Relaxed structures: I41/amd Zr9S2(001) on Pm-3m HoTl(100)

2 cells of Zr9S2(001) on 13 of HoTl(100), with [1-10] along [032]; the film is strained by −2.8% and −2.8% in the plane and +2.4% along its normal. The learned potential PET-MAD placed the film on the substrate, for up to three pairs of terminations. DFT then relaxed up to 6 Å on each side of the interface, with the rest of the substrate held and the rest of the film rigid, and the same atoms of each slab alone.

The strained slab of I41/amd Zr9S2(001) alone (24 S and 108 Zr atoms), relaxed in r2SCAN+rVV10:
132
Lattice="-11.1932 -7.4621 0 7.4621 -11.1932 0 0 0 26.88" pbc="T T F"
Zr 1.194 -14.526 6.539
Zr 2.522 -7.867 6.538
Zr -6.805 -6.001 6.538
Zr 3.059 -5.199 6.539
Zr -1.983 -15.277 6.917
Zr -5.495 -14.578 6.917
S -0.783 -12.923 6.918
S -5.692 -11.942 6.916
S 4.499 -9.471 6.918
S 0.08 -8.585 6.916
S -4.829 -7.606 6.918
S -9.247 -6.72 6.916
Zr -0.118 -5.95 6.916
Zr -3.629 -5.251 6.916
S 1.083 -3.595 6.918
S -3.826 -2.615 6.916
Zr -4.211 -17.283 7.545
Zr -3.266 -12.573 7.545
Zr -2.346 -7.955 7.545
Zr -1.4 -3.245 7.546
Zr 4.757 -11.777 8.231
Zr -1.04 -10.617 8.231
Zr -4.571 -9.912 8.231
Zr 0.826 -1.289 8.231
Zr 1.597 -12.517 8.512
Zr -7.73 -10.651 8.512
Zr 2.119 -9.876 8.512
Zr -7.209 -8.012 8.511
Zr 2.791 -6.534 9.323
Zr -6.537 -4.668 9.323
Zr -1.723 -17.16 9.502
Zr -3.739 -14.928 9.502
Zr -1.009 -13.638 9.505
Zr -5.755 -12.696 9.502
Zr 4.725 -8.757 9.506
Zr 0.143 -7.832 9.502
Zr -4.603 -6.891 9.506
Zr -1.873 -5.6 9.502
Zr 0.857 -4.311 9.505
Zr -3.889 -3.369 9.502
Zr -3.078 -11.647 10.555
Zr 6.793 -10.747 10.555
Zr -2.535 -8.881 10.555
Zr -1.212 -2.32 10.555
Zr 3.47 -11.525 10.851
Zr 0.245 -10.869 10.852
Zr -5.857 -9.66 10.851
Zr -9.082 -9.003 10.852
Zr 1.367 -13.79 11.653
Zr -7.96 -11.924 11.653
Zr 2.35 -8.605 11.653
Zr -6.978 -6.74 11.653
S -1.092 -12.81 11.99
S -5.349 -11.977 11.985
S 4.804 -9.585 11.993
S -0.26 -8.55 11.985
S -4.524 -7.72 11.993
S -9.588 -6.684 11.985
S 0.774 -3.482 11.99
S -3.483 -2.649 11.985
Zr -1.142 -15.421 12.32
Zr -6.334 -14.433 12.321
Zr 0.724 -6.094 12.32
Zr -4.468 -5.105 12.321
Zr -4.061 -16.529 13.122
Zr -3.418 -13.326 13.127
Zr -2.196 -7.201 13.122
Zr -1.553 -3.999 13.127
Zr 5.136 -11.867 13.414
Zr -1.42 -10.521 13.412
Zr -4.192 -10.001 13.414
Zr 0.445 -1.194 13.412
Zr 1.859 -11.195 14.245
Zr -7.468 -9.329 14.245
Zr 3.075 -13.894 14.444
Zr -0.288 -13.161 14.444
Zr -6.252 -12.028 14.444
Zr 4.006 -9.228 14.449
Zr 0.642 -8.498 14.444
Zr -5.321 -7.363 14.449
Zr -8.686 -6.633 14.444
Zr 1.578 -3.833 14.444
Zr 2.79 -6.53 14.653
Zr -6.538 -4.665 14.653
Zr -2.316 -15.197 15.533
Zr -5.164 -14.654 15.533
Zr -0.451 -5.869 15.533
Zr -3.298 -5.326 15.533
Zr -3.129 -11.883 15.771
Zr 6.853 -10.506 15.765
Zr -2.475 -8.641 15.765
Zr -1.263 -2.555 15.771
Zr 3.899 -11.612 16.625
Zr -0.176 -10.78 16.625
Zr -5.429 -9.747 16.625
Zr -9.503 -8.914 16.625
S -2.026 -17.451 16.918
S -1.186 -13.239 16.923
S -5.444 -12.407 16.917
S 4.909 -9.156 16.922
S -0.161 -8.123 16.918
S -4.418 -7.29 16.922
S 0.679 -3.911 16.923
S -3.579 -3.079 16.917
Zr 1.406 -13.48 17.206
Zr -7.922 -11.614 17.206
Zr 2.318 -8.92 17.206
Zr -7.009 -7.054 17.206
Zr -3.999 -16.248 18.264
Zr -0.729 -15.525 18.337
Zr -3.475 -13.611 18.264
Zr -2.133 -6.921 18.264
Zr 4.451 -6.868 18.341
Zr 1.137 -6.197 18.337
Zr -4.877 -5.002 18.341
Zr -1.609 -4.283 18.264
Zr -2.794 -10.256 18.551
Zr -0.928 -0.928 18.551
Zr 3.909 -13.347 19.343
Zr -5.419 -11.481 19.343
Zr 1.865 -11.2 19.285
Zr 4.574 -10.014 19.348
Zr -7.463 -9.334 19.285
Zr -0.187 -9.061 19.346
Zr -4.753 -8.149 19.348
Zr -9.514 -7.195 19.346
Zr -0.851 -12.385 19.356
Zr 1.014 -3.057 19.356
Zr 1.274 -14.137 20.219
Zr 2.447 -8.264 20.223
Zr -6.881 -6.398 20.223
Zr 3.14 -4.809 20.219
